Relaxed surfaces of Al5Hf17Te12Y4Ca6Sr2 (I4/mmm)

Miller indices refer to the conventional cell with roughly a = 4.4 Å, c = 123.7 Å. A slab's termination, or an adsorbate's site, needn't be the most stable one. Unless it was free, the lattice is the bulk crystal's, which may come from another functional.

A (001) slab (5 Al, 6 Ca, 17 Hf, 2 Sr, 12 Te and 4 Y atoms), relaxed in r2SCAN:
46
Lattice="4.3964 0 0 0 4.3964 0 0 0 73.7167" pbc="T T F"
Te 2.198 2.198 7.63
Sr 0 0 7.805
Ca 2.198 2.198 10.956
Te 0 0 11.078
Te 2.198 2.198 14.195
Ca 0 0 14.297
Ca 2.198 2.198 17.358
Te 0 0 17.542
Te 2.198 2.198 20.453
Y 0 0 20.892
Y 2.198 2.198 23.471
Te 0 0 24.037
Hf 2.198 0 26.289
Hf 0 2.198 26.289
Al 0 0 28.316
Hf 2.198 2.198 28.356
Hf 2.198 0 30.484
Hf 0 2.198 30.484
Al 0 0 32.599
Hf 2.198 2.198 32.607
Hf 2.198 0 34.733
Hf 0 2.198 34.733
Al 0 0 36.858
Hf 2.198 2.198 36.858
Hf 2.198 0 38.984
Hf 0 2.198 38.984
Al 0 0 41.118
Hf 2.198 2.198 41.11
Hf 2.198 0 43.233
Hf 0 2.198 43.233
Al 0 0 45.401
Hf 2.198 2.198 45.36
Hf 2.198 0 47.427
Hf 0 2.198 47.427
Te 0 0 49.68
Y 2.198 2.198 50.246
Y 0 0 52.825
Te 2.198 2.198 53.264
Te 0 0 56.174
Ca 2.198 2.198 56.359
Ca 0 0 59.419
Te 2.198 2.198 59.522
Te 0 0 62.639
Ca 2.198 2.198 62.761
Sr 0 0 65.911
Te 2.198 2.198 66.087

A (001) slab with Sr2Te2 beyond the crystal's formula (5 Al, 6 Ca, 17 Hf, 4 Sr, 14 Te and 4 Y atoms), relaxed in r2SCAN:
50
Lattice="4.3964 0 0 0 4.3964 0 0 0 80.5625" pbc="T T F"
Te 0 0 7.598
Sr 2.198 2.198 7.837
Sr 0 0 11.07
Te 2.198 2.198 11.182
Ca 2.198 2.198 14.434
Te 0 0 14.459
Te 2.198 2.198 17.636
Ca 0 0 17.695
Ca 2.198 2.198 20.788
Te 0 0 20.964
Te 2.198 2.198 23.88
Y 0 0 24.313
Y 2.198 2.198 26.897
Te 0 0 27.459
Hf 2.198 0 29.712
Hf 0 2.198 29.712
Al 0 0 31.738
Hf 2.198 2.198 31.779
Hf 2.198 0 33.907
Hf 0 2.198 33.907
Al 0 0 36.021
Hf 2.198 2.198 36.029
Hf 2.198 0 38.155
Hf 0 2.198 38.155
Al 0 0 40.281
Hf 2.198 2.198 40.281
Hf 2.198 0 42.407
Hf 0 2.198 42.407
Al 0 0 44.541
Hf 2.198 2.198 44.533
Hf 2.198 0 46.656
Hf 0 2.198 46.656
Al 0 0 48.824
Hf 2.198 2.198 48.783
Hf 2.198 0 50.85
Hf 0 2.198 50.85
Te 0 0 53.103
Y 2.198 2.198 53.666
Y 0 0 56.249
Te 2.198 2.198 56.683
Te 0 0 59.599
Ca 2.198 2.198 59.774
Ca 0 0 62.867
Te 2.198 2.198 62.926
Te 0 0 66.103
Ca 2.198 2.198 66.128
Te 2.198 2.198 69.38
Sr 0 0 69.493
Sr 2.198 2.198 72.726
Te 0 0 72.964

A (001) slab with Ca6Sr2Te12Y4 beyond the crystal's formula (5 Al, 12 Ca, 17 Hf, 4 Sr, 24 Te and 8 Y atoms), relaxed in r2SCAN:
70
Lattice="4.3964 0 0 0 4.3964 0 0 0 113.1774" pbc="T T F"
Te 0 0 7.696
Y 2.198 2.198 8.298
Y 0 0 10.847
Te 2.198 2.198 11.264
Te 0 0 14.185
Ca 2.198 2.198 14.362
Ca 0 0 17.453
Te 2.198 2.198 17.513
Te 0 0 20.676
Ca 2.198 2.198 20.731
Sr 0 0 24.039
Te 2.198 2.198 23.998
Sr 2.198 2.198 27.425
Te 0 0 27.456
Ca 0 0 30.73
Te 2.198 2.198 30.78
Te 0 0 33.94
Ca 2.198 2.198 34.011
Ca 0 0 37.095
Te 2.198 2.198 37.272
Te 0 0 40.187
Y 2.198 2.198 40.621
Y 0 0 43.204
Te 2.198 2.198 43.767
Hf 2.198 0 46.02
Hf 0 2.198 46.02
Al 2.198 2.198 48.046
Hf 0 0 48.086
Hf 2.198 0 50.214
Hf 0 2.198 50.214
Hf 0 0 52.337
Al 2.198 2.198 52.329
Hf 2.198 0 54.463
Hf 0 2.198 54.463
Hf 0 0 56.589
Al 2.198 2.198 56.589
Hf 2.198 0 58.715
Hf 0 2.198 58.715
Hf 0 0 60.841
Al 2.198 2.198 60.849
Hf 2.198 0 62.963
Hf 0 2.198 62.963
Hf 0 0 65.091
Al 2.198 2.198 65.132
Hf 2.198 0 67.158
Hf 0 2.198 67.158
Te 2.198 2.198 69.411
Y 0 0 69.973
Y 2.198 2.198 72.556
Te 0 0 72.99
Te 2.198 2.198 75.906
Ca 0 0 76.082
Te 0 0 79.238
Ca 2.198 2.198 79.167
Ca 0 0 82.448
Te 2.198 2.198 82.398
Te 0 0 85.721
Sr 2.198 2.198 85.753
Sr 0 0 89.139
Te 2.198 2.198 89.18
Ca 2.198 2.198 92.446
Te 0 0 92.501
Ca 0 0 95.725
Te 2.198 2.198 95.664
Ca 2.198 2.198 98.815
Te 0 0 98.992
Te 2.198 2.198 101.914
Y 0 0 102.331
Y 2.198 2.198 104.879
Te 0 0 105.481

A (001) slab with Al5Hf17Te4Y4 beyond the crystal's formula (10 Al, 6 Ca, 34 Hf, 2 Sr, 16 Te and 8 Y atoms), relaxed in r2SCAN:
76
Lattice="4.3964 0 0 0 4.3964 0 0 0 109.8895" pbc="T T F"
Te 0 0 7.478
Y 2.198 2.198 8.237
Y 0 0 10.597
Te 2.198 2.198 11.286
Hf 2.198 0 13.504
Hf 0 2.198 13.504
Al 2.198 2.198 15.53
Hf 0 0 15.574
Hf 2.198 0 17.701
Hf 0 2.198 17.701
Hf 0 0 19.824
Al 2.198 2.198 19.817
Hf 2.198 0 21.95
Hf 0 2.198 21.95
Hf 0 0 24.076
Al 2.198 2.198 24.077
Hf 2.198 0 26.202
Hf 0 2.198 26.202
Hf 0 0 28.329
Al 2.198 2.198 28.337
Hf 2.198 0 30.452
Hf 0 2.198 30.452
Hf 0 0 32.58
Al 2.198 2.198 32.621
Hf 2.198 0 34.647
Hf 0 2.198 34.647
Te 2.198 2.198 36.901
Y 0 0 37.464
Y 2.198 2.198 40.047
Te 0 0 40.481
Te 2.198 2.198 43.397
Ca 0 0 43.575
Te 0 0 46.73
Ca 2.198 2.198 46.661
Ca 0 0 49.943
Te 2.198 2.198 49.892
Te 0 0 53.215
Sr 2.198 2.198 53.251
Sr 0 0 56.639
Te 2.198 2.198 56.674
Ca 2.198 2.198 59.946
Te 0 0 59.998
Ca 0 0 63.229
Te 2.198 2.198 63.159
Ca 2.198 2.198 66.315
Te 0 0 66.493
Te 2.198 2.198 69.408
Y 0 0 69.842
Y 2.198 2.198 72.426
Te 0 0 72.988
Hf 2.198 0 75.242
Hf 0 2.198 75.242
Al 0 0 77.269
Hf 2.198 2.198 77.31
Hf 2.198 0 79.438
Hf 0 2.198 79.438
Al 0 0 81.553
Hf 2.198 2.198 81.561
Hf 2.198 0 83.687
Hf 0 2.198 83.687
Al 0 0 85.813
Hf 2.198 2.198 85.813
Hf 2.198 0 87.939
Hf 0 2.198 87.939
Al 0 0 90.073
Hf 2.198 2.198 90.066
Hf 2.198 0 92.188
Hf 0 2.198 92.188
Hf 2.198 2.198 94.316
Al 0 0 94.36
Hf 2.198 0 96.386
Hf 0 2.198 96.386
Te 0 0 98.603
Y 2.198 2.198 99.293
Y 0 0 101.653
Te 2.198 2.198 102.412

A (001) slab with Ca6Sr2Te8 beyond the crystal's formula (5 Al, 12 Ca, 17 Hf, 4 Sr, 20 Te and 4 Y atoms), relaxed in r2SCAN:
62
Lattice="4.3964 0 0 0 4.3964 0 0 0 100.193" pbc="T T F"
Te 0 0 7.663
Ca 2.198 2.198 7.881
Ca 0 0 10.915
Te 2.198 2.198 11.007
Te 0 0 14.161
Ca 2.198 2.198 14.213
Sr 0 0 17.516
Te 2.198 2.198 17.491
Te 0 0 20.95
Sr 2.198 2.198 20.909
Ca 0 0 24.216
Te 2.198 2.198 24.273
Te 0 0 27.436
Ca 2.198 2.198 27.498
Ca 0 0 30.589
Te 2.198 2.198 30.768
Te 0 0 33.688
Y 2.198 2.198 34.123
Y 0 0 36.706
Te 2.198 2.198 37.27
Hf 2.198 0 39.524
Hf 0 2.198 39.524
Hf 0 0 41.591
Al 2.198 2.198 41.551
Hf 2.198 0 43.72
Hf 0 2.198 43.72
Hf 0 0 45.843
Al 2.198 2.198 45.835
Hf 2.198 0 47.97
Hf 0 2.198 47.97
Hf 0 0 50.097
Al 2.198 2.198 50.097
Hf 2.198 0 52.223
Hf 0 2.198 52.223
Hf 0 0 54.35
Al 2.198 2.198 54.358
Hf 2.198 0 56.473
Hf 0 2.198 56.473
Hf 0 0 58.602
Al 2.198 2.198 58.642
Hf 2.198 0 60.669
Hf 0 2.198 60.669
Te 2.198 2.198 62.923
Y 0 0 63.487
Y 2.198 2.198 66.07
Te 0 0 66.505
Te 2.198 2.198 69.425
Ca 0 0 69.604
Ca 2.198 2.198 72.695
Te 0 0 72.757
Te 2.198 2.198 75.92
Ca 0 0 75.977
Te 0 0 79.243
Sr 2.198 2.198 79.284
Sr 0 0 82.677
Te 2.198 2.198 82.702
Te 0 0 86.032
Ca 2.198 2.198 85.98
Te 2.198 2.198 89.186
Ca 0 0 89.278
Ca 2.198 2.198 92.312
Te 0 0 92.53
